Relaxed structures from a DFT study of these cases:
- tetrakis(dimethylamido)hafnium adsorbed on a full inhibitor layer of aniline (bound by aniline + OH* → C6H6N* + H2O; 3.8 per nm²) on a disordered RuO2 layer on Ru(0001), with 3.8 OH per nm² (a model of ruthenium's native oxide)
- the reaction Hf(NMe2)4 → C8H23HfN4* + H* (by C-H scission; Hf(NMe2)4 = tetrakis(dimethylamido)hafnium) at a full inhibitor layer of aniline (bound by aniline + OH* → C6H6N* + H2O; 3.8 per nm²) on a disordered RuO2 layer on Ru(0001), with 3.8 OH per nm² (a model of ruthenium's native oxide)
- the reaction [C6H5N]H* + Hf(NMe2)4 → [C6H5N]Hf(NMe2)3* + HNMe2 (Hf(NMe2)4 = tetrakis(dimethylamido)hafnium) at a full inhibitor layer of aniline (bound by aniline + OH* → C6H6N* + H2O; 3.8 per nm²) on a disordered RuO2 layer on Ru(0001), with 3.8 OH per nm² (a model of ruthenium's native oxide)
- tetrakis(dimethylamido)hafnium adsorbed on a full inhibitor layer of aniline (bound by aniline + OH* → C6H6N* + H2O; 3.8 per nm²), less one molecule per cell, on a disordered RuO2 layer on Ru(0001), with 3.8 OH per nm² (a model of ruthenium's native oxide)
- the reaction [C6H5N]H* + Hf(NMe2)4 → [C6H5N]Hf(NMe2)3* + HNMe2 (Hf(NMe2)4 = tetrakis(dimethylamido)hafnium) at a full inhibitor layer of aniline (bound by aniline + OH* → C6H6N* + H2O; 3.8 per nm²), less one molecule per cell, on a disordered RuO2 layer on Ru(0001), with 3.8 OH per nm² (a model of ruthenium's native oxide)
- the reaction O-H* + Hf(NMe2)4 → O-Hf(NMe2)3* + HNMe2 (Hf(NMe2)4 = tetrakis(dimethylamido)hafnium) at a full inhibitor layer of aniline (bound by aniline + OH* → C6H6N* + H2O; 3.8 per nm²), less one molecule per cell, on a disordered RuO2 layer on Ru(0001), with 3.8 OH per nm² (a model of ruthenium's native oxide)
- the reaction Hf(NMe2)4 → C8H23HfN4* + H* (by C-H scission; Hf(NMe2)4 = tetrakis(dimethylamido)hafnium) at a full inhibitor layer of aniline (bound by aniline + OH* → C6H6N* + H2O; 3.8 per nm²), less one molecule per cell, on a disordered RuO2 layer on Ru(0001), with 3.8 OH per nm² (a model of ruthenium's native oxide)

They can include metastable forms and reference structures, such as a clean host or a free molecule. Learned potentials proposed many of the starting structures, and made any amorphous part.

A slab (C42H53HfN9O29Ru91, net moment 2.5 μB), relaxed in r2SCAN+rVV10 with the first 25 atoms held:
225
Lattice="13.485 0 0 -6.7425 11.6784 0 0 0 32.5" pbc="T T F"
Ru 1.348 0.779 6
Ru 4.045 0.779 6
Ru 6.742 0.779 6
Ru 9.439 0.779 6
Ru 12.136 0.779 6
Ru 0 3.114 6
Ru 2.697 3.114 6
Ru 5.394 3.114 6
Ru 8.091 3.114 6
Ru 10.788 3.114 6
Ru -1.349 5.45 6
Ru 1.348 5.45 6
Ru 4.045 5.45 6
Ru 6.742 5.45 6
Ru 9.439 5.45 6
Ru -2.697 7.786 6
Ru 0 7.786 6
Ru 2.697 7.786 6
Ru 5.394 7.786 6
Ru 8.091 7.786 6
Ru -4.046 10.121 6
Ru -1.349 10.121 6
Ru 1.348 10.121 6
Ru 4.045 10.121 6
Ru 6.742 10.121 6
Ru 5.38 1.555 8.041
Ru -1.351 3.902 8.04
Ru 1.341 3.9 8.028
Ru 4.029 3.899 8.046
Ru 6.741 3.872 8.031
Ru 9.426 3.877 8.008
Ru -2.671 6.226 8.023
Ru -0.021 6.244 8.041
Ru 8.085 6.247 8.038
Ru -4.042 8.552 8.047
Ru -1.349 8.568 8.045
Ru 1.357 8.569 8.038
Ru 6.743 8.558 8.025
Ru -5.38 10.918 8.041
Ru -2.706 10.901 8.038
Ru 0.003 1.543 8.073
Ru 8.101 1.542 8.074
Ru 10.797 1.533 8.06
Ru 2.679 1.566 8.081
Ru 2.722 6.243 8.05
Ru 5.403 6.226 8.058
Ru 4.078 8.587 8.087
Ru -0.004 10.891 8.057
Ru 2.709 10.872 8.079
Ru 5.391 10.917 8.068
Ru 9.456 5.438 10.019
Ru 1.338 5.52 10.036
Ru 6.681 0.754 10.119
Ru 5.451 3.07 10.099
Ru 10.706 3.058 10.052
Ru -0.052 3.187 10.074
Ru 6.787 5.368 10.074
Ru 4.093 5.468 10.134
Ru -2.693 7.728 10.09
Ru -0.017 7.803 10.115
Ru 2.777 7.79 10.124
Ru 8.164 7.781 10.142
Ru 1.247 10.039 10.139
Ru -3.985 10.074 10.107
Ru -1.311 10.142 10.146
Ru 6.816 10.222 10.053
Ru 1.324 0.823 10.188
Ru 9.461 0.827 10.178
Ru 12.183 0.847 10.221
Ru 4.032 0.873 10.158
Ru 8.091 3.014 10.177
Ru 2.569 3.166 10.161
Ru -1.308 5.447 10.21
Ru 5.43 7.704 10.179
Ru 4.233 10.071 10.288
O 2.582 10.752 11.401
O 9.463 2.394 11.595
O -0.687 4.223 11.79
O -2.84 9.841 11.845
O 9.57 5.087 11.917
O 6.515 0.757 12.046
O 1.169 6.006 12.018
O 4.016 1.395 12.063
O 2.212 3.405 12.137
O 6.944 4.841 12.062
O 5.622 7.473 12.142
O 2.961 7.946 12.112
O 1.321 1.01 12.239
O 12.02 1.235 12.175
O 8.433 7.627 12.164
Ru 6.835 8.964 12.239
O 5.077 10.005 12.232
Ru 4.146 3.341 12.302
O 4.062 5.352 12.252
Ru 6.662 2.748 12.441
Ru 6.488 11.445 12.391
Ru -3.889 11.555 12.397
Ru -0.285 7.415 12.63
Ru -2.997 7.983 12.647
Ru 1.622 9.333 12.639
Ru -0.898 10.5 12.733
Ru -2.148 5.428 12.763
O -5.433 10.328 12.913
Ru 0.845 4.461 13.18
Ru 8.26 5.791 13.207
Ru 5.741 5.903 13.3
Ru 2.625 6.39 13.294
O -1.391 8.697 13.508
Ru 9.084 2.967 13.579
O 10.919 3.749 13.681
O 5.414 3.81 13.685
O 0.694 10.577 13.705
O -0.537 5.797 13.809
O -3.419 6.488 13.84
O 1.228 7.818 13.836
H 7.658 0.885 13.859
N -2.517 11.332 13.948
O 0.068 2.967 14.014
O 10.065 1.461 14.062
N 7.419 1.847 14.129
H 4.452 7.904 14.112
H 4.574 0.58 14.197
Ru 11.935 2.063 14.195
H -4.292 9.3 14.273
N 12.575 0.086 14.422
O 7.087 6.777 14.361
N 4.361 6.934 14.432
H 4.992 11.185 14.419
H 3.029 4.121 14.571
O 8.353 4.339 14.55
N 2.269 4.802 14.639
C -3.612 9.464 15.103
C -2.759 10.569 15.106
H 1.176 1.454 15.303
C 7.063 1.827 15.494
C 6.666 11.399 15.49
H 6.054 3.715 15.589
H 0.373 6.395 15.684
H 1.251 11.595 15.725
H -1.091 4.736 15.757
H 5.687 9.512 15.832
C 0.982 0.551 15.872
C 4.447 6.932 15.865
C 1.975 5.002 16.004
H 6.244 5.75 16.025
N 11.575 2.247 16.09
C 6.364 2.849 16.144
H 2.666 8.102 16.059
C 7.488 0.719 16.241
H -4.382 7.817 16.19
C -3.702 8.659 16.223
C 6.436 10.21 16.19
H 3.416 11.488 16.213
H 5.273 0.107 16.288
C -2.01 4.667 16.318
C -2.071 10.891 16.273
C 0.969 5.876 16.423
C 10.899 3.396 16.484
H 3.562 3.697 16.635
C 5.476 6.287 16.558
C 3.488 7.633 16.591
H -2.141 6.744 16.692
C -2.606 5.781 16.85
H 4.063 9.995 16.918
C 1.731 0.23 16.99
C 2.772 4.366 16.963
H 2.367 10.396 17.142
C 3.378 10.824 17.082
H 9.153 2.346 17.236
C 9.679 3.299 17.194
H 2.557 0.87 17.276
C 7.15 9.933 17.344
C -2.946 8.937 17.356
C -2.141 10.068 17.382
C 6.066 2.735 17.495
C 7.233 0.645 17.601
C 9.674 5.676 17.554
C 9.072 4.444 17.706
C 0.759 6.089 17.777
C -5.328 10.795 17.759
C 5.571 6.403 17.939
H 6.93 9.028 17.899
H 5.511 3.534 17.976
H 9.192 6.556 17.961
C 3.575 7.718 17.972
H 0.324 3.105 18.119
H -0.032 6.762 18.088
C 6.5 1.641 18.235
Hf 11.438 1.606 18.198
H 8.116 4.353 18.204
H -3.014 8.304 18.234
H 0.839 11.464 18.162
C 2.588 4.629 18.309
H -1.579 10.326 18.273
N 3.718 11.548 18.287
H 6.399 5.926 18.452
H 2.808 8.253 18.514
C 1.573 5.484 18.725
C 4.629 7.126 18.656
H -4.763 10.577 18.655
H 1.636 2.132 18.76
C 0.618 2.482 18.976
H 3.236 4.159 19.039
N -0.296 1.393 19.169
H 6.277 1.571 19.293
H 4.21 9.913 19.538
C 3.539 10.78 19.5
H 2.508 10.401 19.577
H 4.699 7.211 19.734
H 1.427 5.684 19.78
H 8.756 1.354 19.896
N 10.539 2.446 19.879
H 0.68 3.136 19.86
H 8.531 3.102 20.063
H -1.363 3.816 20.115
H 10.508 4.535 20.208
H 1.042 0.272 20.34
C 0.001 0.625 20.349
C 9.186 2.255 20.332
H 3.732 11.406 20.374
H 6.099 11.426 20.416
C 11.102 3.641 20.464
H -0.134 1.225 21.263
H 9.15 2.165 21.429
H 11.131 3.577 21.563

A slab (C44H60HfN10O29Ru91, net moment 3.5 μB), relaxed in r2SCAN+rVV10 with the first 25 atoms held:
235
Lattice="13.485 0 0 -6.7425 11.6784 0 0 0 32.5" pbc="T T F"
Ru 1.348 0.779 6
Ru 4.045 0.779 6
Ru 6.742 0.779 6
Ru 9.439 0.779 6
Ru 12.136 0.779 6
Ru 0 3.114 6
Ru 2.697 3.114 6
Ru 5.394 3.114 6
Ru 8.091 3.114 6
Ru 10.788 3.114 6
Ru -1.349 5.45 6
Ru 1.348 5.45 6
Ru 4.045 5.45 6
Ru 6.742 5.45 6
Ru 9.439 5.45 6
Ru -2.697 7.786 6
Ru 0 7.786 6
Ru 2.697 7.786 6
Ru 5.394 7.786 6
Ru 8.091 7.786 6
Ru -4.046 10.121 6
Ru -1.349 10.121 6
Ru 1.348 10.121 6
Ru 4.045 10.121 6
Ru 6.742 10.121 6
Ru 5.376 1.557 8.046
Ru -1.352 3.9 8.04
Ru 1.341 3.898 8.026
Ru 4.03 3.899 8.046
Ru 6.74 3.87 8.036
Ru 9.425 3.876 8.012
Ru -2.674 6.228 8.025
Ru -0.021 6.245 8.036
Ru 2.723 6.241 8.045
Ru 8.085 6.248 8.042
Ru -1.355 8.566 8.043
Ru 1.355 8.569 8.03
Ru 6.743 8.56 8.028
Ru -5.377 10.917 8.041
Ru -2.707 10.908 8.038
Ru -0.003 10.895 8.049
Ru 0.004 1.542 8.073
Ru 8.101 1.545 8.075
Ru 10.799 1.534 8.059
Ru 2.681 1.567 8.086
Ru 5.404 6.224 8.058
Ru -4.042 8.552 8.056
Ru 4.08 8.588 8.083
Ru 2.714 10.873 8.076
Ru 5.395 10.916 8.071
Ru 9.45 5.436 10.022
Ru 1.338 5.521 10.028
Ru 6.68 0.753 10.113
Ru 5.441 3.07 10.11
Ru 10.703 3.056 10.055
Ru -0.048 3.186 10.072
Ru 6.782 5.365 10.08
Ru 4.091 5.466 10.132
Ru -2.696 7.726 10.104
Ru -0.019 7.807 10.101
Ru 2.773 7.796 10.108
Ru 1.252 10.043 10.122
Ru -3.969 10.071 10.116
Ru -1.304 10.148 10.12
Ru 6.822 10.23 10.064
Ru 1.33 0.822 10.181
Ru 9.461 0.827 10.173
Ru 12.188 0.847 10.228
Ru 4.03 0.871 10.17
Ru 8.09 3.012 10.185
Ru 2.576 3.171 10.164
Ru -1.304 5.447 10.196
Ru 5.424 7.7 10.176
Ru 8.158 7.781 10.152
Ru 4.235 10.069 10.288
O 2.58 10.759 11.393
O 9.465 2.371 11.609
O -0.675 4.233 11.774
O 9.538 5.078 11.918
O -2.923 9.832 11.888
O 6.491 0.738 12.032
O 1.159 6.027 11.998
O 4.005 1.376 12.094
O 2.213 3.409 12.145
O 6.917 4.828 12.079
O 5.62 7.453 12.135
O 2.95 7.972 12.087
O 1.303 0.991 12.23
O 11.988 1.224 12.171
O 8.397 7.612 12.183
Ru 6.813 8.96 12.238
O 5.053 9.993 12.247
Ru 4.14 3.329 12.328
O 4.057 5.345 12.256
Ru 6.645 2.724 12.448
Ru 6.446 11.442 12.407
Ru -3.909 11.548 12.445
Ru -0.31 7.423 12.604
Ru 1.598 9.349 12.612
Ru -2.163 5.436 12.733
Ru -3.048 7.979 12.675
Ru -0.946 10.468 12.709
O -5.475 10.33 12.929
Ru 0.849 4.491 13.174
Ru 8.233 5.772 13.221
Ru 5.723 5.896 13.316
Ru 2.614 6.419 13.267
O -1.414 8.674 13.506
Ru 9.08 2.925 13.576
O 10.921 3.752 13.631
O 5.406 3.794 13.722
O 0.652 10.577 13.678
H 7.695 0.819 13.754
O -0.56 5.805 13.789
O -3.433 6.447 13.848
O 1.212 7.832 13.799
H 4.421 7.944 13.906
O 0.11 3.017 13.992
N -2.557 11.235 14.005
N 7.458 1.761 14.093
O 10.094 1.49 14.189
H 4.561 0.447 14.335
Ru 11.927 2.164 14.251
H -4.51 9.369 14.314
O 7.065 6.719 14.42
N 4.336 7.03 14.362
N 12.641 0.179 14.468
O 8.314 4.287 14.528
H 5.058 11.289 14.579
H 2.982 4.189 14.662
N 2.229 4.88 14.664
H 1.421 1.454 14.944
C -3.718 9.335 15.053
C -2.746 10.338 15.081
C 7.158 1.622 15.468
H 0.321 6.588 15.536
C 6.798 11.577 15.507
H 5.839 3.298 15.647
H 1.734 11.613 15.618
C 1.224 0.659 15.654
H -2.613 4.959 15.72
H 2.801 8.696 15.692
C 4.394 7.259 15.765
C 1.927 5.228 15.996
H 8.921 7.648 16.02
N 11.801 2.439 16.058
C -3.78 8.394 16.075
C 7.776 0.561 16.154
C 6.28 2.459 16.165
H 5.951 5.832 16.175
C -1.865 10.393 16.16
H -1.111 11.165 16.177
C 0.951 6.183 16.313
C 3.548 8.221 16.323
H 5.632 9.953 16.31
C 6.524 10.56 16.428
C 10.39 4.387 16.503
C 5.296 6.586 16.592
C 2.085 0.402 16.708
C 10.768 3.044 16.713
H 2.995 0.986 16.809
H 3.457 3.947 16.79
C 2.702 4.691 17.03
H 9.101 5.983 17.073
C -2.871 8.422 17.121
C -1.921 9.443 17.163
C 9.405 4.967 17.286
C 7.469 0.311 17.481
C 5.965 2.179 17.489
C 7.392 10.319 17.486
C 0.835 6.647 17.613
C -4.939 11.078 17.633
C 3.634 8.529 17.67
C 10.131 2.333 17.766
H 0.096 7.413 17.823
H 10.335 1.271 17.855
H -0.805 2.286 17.88
H -0.304 4.53 17.923
C 5.398 6.929 17.933
H -2.911 7.674 17.906
H 5.266 2.824 18.013
H -1.213 9.504 17.983
H 1.199 11.151 17.982
H 2.936 9.244 18.092
C 6.539 1.098 18.151
H 7.168 9.515 18.178
H 1.47 2.579 18.299
C 8.775 4.26 18.303
C 2.575 5.164 18.329
H -4.244 10.871 18.439
C 9.145 2.938 18.539
C 4.576 7.904 18.481
C 1.659 6.164 18.625
H 6.125 6.417 18.556
N -0.574 2.621 18.834
C -0.744 4.089 18.816
H -1.81 4.348 18.805
H 4.064 10.897 18.766
H 7.992 4.72 18.892
C 0.825 2.25 19.115
H 3.224 4.77 19.103
H 6.274 0.881 19.181
H 0.901 1.169 19.207
H 12.228 0.104 19.28
H 8.617 2.352 19.283
H 4.643 8.149 19.534
H 1.59 6.563 19.631
H -0.261 4.516 19.697
C 4.585 11.269 19.656
H 1.138 2.72 20.046
H -2.935 5.555 20.246
H 4.944 10.4 20.225
H 1.967 11.074 20.216
Hf 11.362 2.285 20.412
N 10.504 0.473 20.461
C 2.601 11.499 21.008
C 10.131 5.187 21.183
H 9.057 5.425 21.173
N 10.357 3.773 21.338
H 13.086 0.005 21.613
H 8.735 0.529 21.575
H 2.876 10.673 21.681
N -0.688 2.077 21.847
H 1.083 0.915 21.938
H -2.904 5.757 22.011
C 0.008 0.85 22.17
H 0.901 3.378 22.385
H -0.721 4.095 22.429
C -0.158 3.18 22.621
C 9.774 3.266 22.567
H 8.681 3.38 22.58
H 9.998 2.199 22.699
H -0.074 0.616 23.242
H 10.179 3.78 23.452
H -0.206 2.971 23.701

A slab (C38H55HfN9O30Ru91, net moment 2.8 μB), relaxed in r2SCAN+rVV10 with the first 25 atoms held:
224
Lattice="13.485 0 0 -6.7425 11.6784 0 0 0 30" pbc="T T F"
Ru 1.348 0.779 6
Ru 4.045 0.779 6
Ru 6.742 0.779 6
Ru 9.439 0.779 6
Ru 12.136 0.779 6
Ru 0 3.114 6
Ru 2.697 3.114 6
Ru 5.394 3.114 6
Ru 8.091 3.114 6
Ru 10.788 3.114 6
Ru -1.349 5.45 6
Ru 1.348 5.45 6
Ru 4.045 5.45 6
Ru 6.742 5.45 6
Ru 9.439 5.45 6
Ru -2.697 7.786 6
Ru 0 7.786 6
Ru 2.697 7.786 6
Ru 5.394 7.786 6
Ru 8.091 7.786 6
Ru -4.046 10.121 6
Ru -1.349 10.121 6
Ru 1.348 10.121 6
Ru 4.045 10.121 6
Ru 6.742 10.121 6
Ru 5.379 1.554 8.039
Ru -1.351 3.9 8.037
Ru 1.34 3.899 8.025
Ru 4.028 3.904 8.039
Ru 6.742 3.876 8.028
Ru 9.428 3.878 8.007
Ru -2.677 6.229 8.023
Ru -0.021 6.248 8.039
Ru 2.723 6.244 8.049
Ru 8.086 6.25 8.043
Ru -1.353 8.567 8.046
Ru 1.356 8.568 8.041
Ru 6.744 8.556 8.029
Ru -5.378 10.917 8.043
Ru -2.705 10.907 8.036
Ru 0.006 1.543 8.074
Ru 8.102 1.545 8.076
Ru 10.797 1.532 8.059
Ru 2.677 1.563 8.076
Ru 5.403 6.23 8.06
Ru -4.044 8.552 8.058
Ru 4.079 8.588 8.094
Ru -0.001 10.891 8.056
Ru 2.71 10.871 8.078
Ru 5.392 10.913 8.068
Ru 9.45 5.438 10.024
Ru 1.335 5.524 10.029
Ru 6.68 0.751 10.114
Ru 5.439 3.072 10.084
Ru 10.702 3.054 10.05
Ru -0.048 3.185 10.071
Ru 2.58 3.166 10.145
Ru 6.782 5.372 10.076
Ru 4.091 5.468 10.131
Ru -2.698 7.727 10.102
Ru -0.026 7.805 10.109
Ru 2.774 7.793 10.128
Ru 1.252 10.039 10.142
Ru -3.962 10.072 10.118
Ru -1.302 10.149 10.129
Ru 6.816 10.198 10.052
Ru 1.325 0.819 10.193
Ru 9.461 0.828 10.182
Ru 4.029 0.868 10.152
Ru 12.179 0.853 10.205
Ru 8.099 3.028 10.175
Ru -1.307 5.455 10.182
Ru 5.427 7.706 10.195
Ru 8.156 7.785 10.161
Ru 4.229 10.078 10.29
O 2.573 10.757 11.411
O 9.459 2.395 11.604
O -0.731 4.258 11.764
O 9.545 5.111 11.922
O -2.912 9.823 11.894
O 6.479 0.75 12.032
O 1.137 6.049 11.995
O 12.023 1.251 12.149
O 4.015 1.385 12.066
O 2.232 3.414 12.109
O 6.922 4.847 12.07
O 2.945 7.966 12.121
O 1.325 1.01 12.243
O 4.055 5.337 12.247
O 5.621 7.457 12.167
O 8.397 7.603 12.205
O 5.072 10.012 12.225
Ru 4.175 3.321 12.306
Ru 6.82 8.962 12.253
Ru 6.65 2.747 12.363
Ru 6.49 11.449 12.391
Ru -3.886 11.556 12.431
Ru -2.163 5.459 12.746
Ru -0.322 7.443 12.66
Ru -3.039 7.971 12.673
Ru 1.597 9.349 12.658
Ru -0.944 10.47 12.748
O -5.451 10.331 12.935
Ru 0.855 4.472 13.113
Ru 8.233 5.757 13.25
Ru 5.72 5.869 13.336
Ru 2.603 6.39 13.276
Ru 9.089 2.964 13.601
O -1.442 8.692 13.568
O 5.43 3.782 13.728
O 10.889 3.773 13.652
O 0.659 10.612 13.706
H 7.587 0.927 13.832
O -0.544 5.795 13.795
O 1.213 7.822 13.839
O 0.094 2.972 13.901
O -3.444 6.472 13.869
O 7.422 1.876 14.027
N -2.509 11.336 13.998
O 10.105 1.494 14.098
Ru 11.95 2.106 14.123
H 4.423 7.887 14.114
H 4.609 0.583 14.211
H 3.09 4.071 14.342
H -4.254 9.316 14.282
H 4.841 11.289 14.267
N 12.477 0.096 14.378
N 4.303 6.916 14.417
N 2.309 4.706 14.537
O 7.026 6.669 14.461
O 8.33 4.291 14.589
C -3.718 9.57 15.189
C -2.842 10.662 15.195
H 1.167 1.145 15.483
H -2.488 4.89 15.484
C 6.331 11.364 15.58
H 8.518 0.081 15.735
C 4.251 6.883 15.84
C 1.983 4.555 15.898
H 0.369 5.968 15.877
H 2.838 8.493 15.919
N 11.876 2.383 16.022
H 4.859 9.844 15.959
C 0.705 0.366 16.082
H 5.619 5.238 16.068
H 3.526 3.085 16.202
H 0.508 9.576 16.244
H 8.769 8.059 16.31
H 5.144 0.238 16.429
H 7.174 2.337 16.354
C -4.014 8.886 16.354
C 5.72 10.373 16.353
C -2.296 11.08 16.412
H 12.231 1.57 16.522
C -2.52 4.597 16.52
C 0.938 5.271 16.48
C 3.436 7.801 16.504
C 4.981 5.953 16.576
C 8.925 0.225 16.743
H 9.86 0.793 16.651
C 2.702 3.627 16.661
H -0.838 8.54 16.724
C 11.409 3.317 16.901
H 0.819 7.955 16.892
C 0.186 8.843 16.989
H 2.457 10.901 17.122
H 8.616 2.844 17.232
H -3.327 6.455 17.156
C 7.697 2.248 17.314
C 1.137 0.105 17.372
C -2.994 5.476 17.476
C -3.456 9.298 17.557
C 6.175 10.103 17.636
C -2.613 10.403 17.582
N 7.987 0.871 17.65
H 1.978 0.657 17.768
C 0.621 5.054 17.812
C 3.357 7.796 17.888
C 2.383 3.428 17.995
C 4.9 5.955 17.962
H 7.077 2.699 18.094
H -0.211 5.592 18.25
H 5.679 9.338 18.223
C -6.243 10.825 18.156
C 11.387 2.974 18.274
N 0.247 9.389 18.33
H 2.705 8.508 18.385
H 5.471 5.226 18.526
H -3.704 8.783 18.479
H -2.183 10.723 18.523
H 11.751 1.995 18.571
H 2.957 2.722 18.584
C 1.338 4.139 18.575
C 4.091 6.871 18.624
H 5.233 1.336 18.772
C 10.453 5.123 18.823
H -1.269 8.102 19.055
Hf 0.836 11.198 19.077
C 10.912 3.864 19.215
H -5.896 10.635 19.165
C -0.254 8.449 19.31
H 0.386 7.556 19.386
H 1.078 3.976 19.614
H 10.075 5.82 19.562
H 4.024 6.859 19.706
H 9.895 1.147 19.929
C 5.142 1.192 19.854
H 4.121 0.82 20.049
H 4.453 11.624 20.032
N 2.487 10.86 20.239
N 6.156 0.285 20.347
H 5.219 2.185 20.323
H 10.897 3.58 20.261
H -0.306 8.906 20.307
C 10.209 0.23 20.434
H 3.858 9.288 20.579
H 2.152 8.847 20.747
C 2.875 9.648 20.922
H 10.346 0.461 21.502
C 6.043 0.079 21.772
H 2.951 9.803 22.01
H -1.662 11.297 22.045
H 0.101 11.106 22.13
H 6.114 1.028 22.327

A slab (C38H55HfN9O30Ru91, net moment 3.7 μB), relaxed in r2SCAN+rVV10 with the first 25 atoms held:
224
Lattice="13.485 0 0 -6.7425 11.6784 0 0 0 30" pbc="T T F"
Ru 1.348 0.779 6
Ru 4.045 0.779 6
Ru 6.742 0.779 6
Ru 9.439 0.779 6
Ru 12.136 0.779 6
Ru 0 3.114 6
Ru 2.697 3.114 6
Ru 5.394 3.114 6
Ru 8.091 3.114 6
Ru 10.788 3.114 6
Ru -1.349 5.45 6
Ru 1.348 5.45 6
Ru 4.045 5.45 6
Ru 6.742 5.45 6
Ru 9.439 5.45 6
Ru -2.697 7.786 6
Ru 0 7.786 6
Ru 2.697 7.786 6
Ru 5.394 7.786 6
Ru 8.091 7.786 6
Ru -4.046 10.121 6
Ru -1.349 10.121 6
Ru 1.348 10.121 6
Ru 4.045 10.121 6
Ru 6.742 10.121 6
Ru 5.375 1.553 8.039
Ru -1.352 3.9 8.046
Ru 1.339 3.897 8.024
Ru 4.028 3.907 8.039
Ru 6.741 3.874 8.039
Ru 9.43 3.878 8.009
Ru -2.675 6.227 8.025
Ru -0.022 6.247 8.037
Ru 2.725 6.245 8.047
Ru 8.087 6.249 8.046
Ru -1.354 8.565 8.044
Ru 1.357 8.569 8.034
Ru 6.744 8.557 8.029
Ru -5.376 10.916 8.042
Ru -2.708 10.904 8.035
Ru -0.001 10.893 8.048
Ru 0.004 1.54 8.076
Ru 8.102 1.549 8.07
Ru 10.8 1.534 8.059
Ru 2.677 1.563 8.077
Ru 5.403 6.23 8.061
Ru -4.044 8.549 8.059
Ru 4.08 8.589 8.092
Ru 2.714 10.875 8.086
Ru 5.393 10.916 8.074
Ru 9.451 5.429 10.029
Ru 1.341 5.52 10.023
Ru 6.68 0.754 10.105
Ru 5.407 3.073 10.088
Ru 10.708 3.054 10.056
Ru -0.041 3.182 10.075
Ru 2.596 3.171 10.138
Ru 6.781 5.369 10.08
Ru 4.09 5.467 10.132
Ru -2.697 7.725 10.105
Ru -0.021 7.807 10.105
Ru 2.775 7.795 10.124
Ru 1.25 10.04 10.131
Ru -3.961 10.068 10.121
Ru -1.303 10.15 10.116
Ru 6.823 10.208 10.058
Ru 1.326 0.817 10.187
Ru 9.454 0.82 10.168
Ru 12.18 0.849 10.224
Ru 4.025 0.863 10.153
Ru 8.094 3.04 10.156
Ru -1.305 5.458 10.201
Ru 5.426 7.704 10.195
Ru 8.159 7.782 10.162
Ru 4.235 10.071 10.291
O 2.581 10.762 11.397
O 9.463 2.388 11.656
O -0.699 4.244 11.755
O 9.546 5.083 11.932
O -2.922 9.82 11.895
O 6.448 0.732 12.015
O 1.162 6.035 11.986
O 4.002 1.374 12.075
O 2.253 3.409 12.114
O 6.932 4.833 12.072
O 2.965 7.964 12.11
O 1.321 0.989 12.239
O 11.986 1.209 12.192
O 5.625 7.446 12.167
O 8.397 7.608 12.206
O 5.067 9.997 12.237
Ru 6.639 2.712 12.347
O 4.062 5.317 12.263
Ru 6.818 8.955 12.25
Ru 4.174 3.299 12.354
Ru 6.485 11.428 12.399
Ru -3.889 11.543 12.45
Ru -0.308 7.418 12.623
Ru 1.604 9.34 12.627
Ru -3.033 7.968 12.681
Ru -0.939 10.467 12.705
Ru -2.155 5.429 12.754
O -5.45 10.31 12.942
Ru 0.878 4.478 13.127
Ru 8.236 5.772 13.237
Ru 5.73 5.863 13.33
Ru 2.617 6.395 13.275
Ru 9.197 2.827 13.546
O -1.41 8.68 13.522
O 10.962 3.716 13.628
O 5.457 3.738 13.729
O 0.671 10.623 13.654
H 7.605 0.849 13.784
O -0.532 5.784 13.786
O 1.22 7.822 13.81
O 0.164 2.965 13.896
O -3.428 6.454 13.866
O 7.493 1.81 13.96
N -2.498 11.308 13.989
H 4.436 7.889 14.138
H 4.628 0.545 14.23
Ru 12.033 2.077 14.151
O 10.156 1.494 14.341
N 12.603 0.08 14.429
O 8.37 4.21 14.392
N 4.314 6.913 14.421
H -4.329 9.366 14.404
H 4.98 11.24 14.428
O 7.037 6.642 14.48
H 3.005 4.123 14.574
N 2.247 4.81 14.613
C -2.66 10.511 15.144
C -3.567 9.447 15.174
H 1.309 1.273 15.3
C 6.638 11.355 15.527
H 10.634 4.609 15.604
H 0.669 6.696 15.706
C 4.271 6.839 15.838
C 1.02 0.419 15.905
C 1.721 4.833 15.926
H 5.322 4.966 15.961
H 3.174 8.675 16.021
H 5.394 9.66 15.993
N 12.054 2.365 16.071
H 0.992 10.859 16.065
H -4.281 7.745 16.237
C -3.573 8.565 16.246
C -1.819 10.722 16.24
H -1.121 11.554 16.227
C 6.254 10.249 16.293
H 2.679 2.982 16.444
C 0.882 5.861 16.36
H 2.705 11.086 16.424
H 7.156 1.645 16.458
H -0.85 1.674 16.542
H 8.903 1.83 16.531
C 4.83 5.758 16.517
C 10.593 4.237 16.617
C 3.646 7.857 16.559
C 2.008 3.767 16.783
C 1.714 10.939 16.888
C 11.32 3.082 16.966
C 1.699 0.092 17.07
C 8.018 1.616 17.14
H 9.264 5.763 17.28
C -2.696 8.745 17.307
C -1.833 9.841 17.31
H 2.56 0.678 17.37
C 6.95 9.921 17.446
H 1.718 9.973 17.406
C 9.84 4.893 17.574
C 0.32 5.795 17.625
N 8.147 0.335 17.809
H 7.913 2.425 17.866
C 4.767 5.706 17.902
H -0.346 6.588 17.945
C 3.604 7.806 17.944
C -5.451 10.694 17.852
C 1.445 3.714 18.048
H 6.634 9.061 18.027
H -2.698 8.047 18.137
H -1.153 10.014 18.138
C 11.296 2.65 18.314
H 5.2 4.857 18.419
C 0.594 4.728 18.474
H 3.131 8.61 18.496
H 11.871 1.771 18.588
C 4.162 6.728 18.624
H 4.26 11.158 18.635
H 1.668 2.876 18.7
H -4.909 10.444 18.755
C 9.803 4.444 18.893
C 10.546 3.32 19.258
H 5.942 1.793 19.381
H 0.14 4.683 19.456
H -0.534 8.301 19.542
H 9.204 4.966 19.631
H 4.117 6.684 19.705
H 1.199 8.621 19.66
H 4.77 9.865 19.731
C 4.386 10.895 19.688
Hf 8.055 0.017 19.809
H 6.581 3.372 19.853
H 5.172 11.543 20.108
C 6.346 2.364 20.23
C 0.239 8.794 20.153
H 10.528 2.961 20.281
H -2.134 10.018 20.35
N -0.023 10.207 20.317
N 3.138 11.031 20.402
N 7.517 1.712 20.781
H 5.538 2.462 20.971
C -1.305 10.425 20.952
H 0.262 8.268 21.121
H -1.493 11.491 21.099
H 8.381 3.453 21.61
C 3.25 10.596 21.781
C 8.077 2.434 21.896
H 3.559 9.542 21.851
H -1.358 9.938 21.938
H 8.96 1.918 22.279
H 2.287 10.686 22.297
H 3.985 11.192 22.342
H 7.358 2.532 22.722
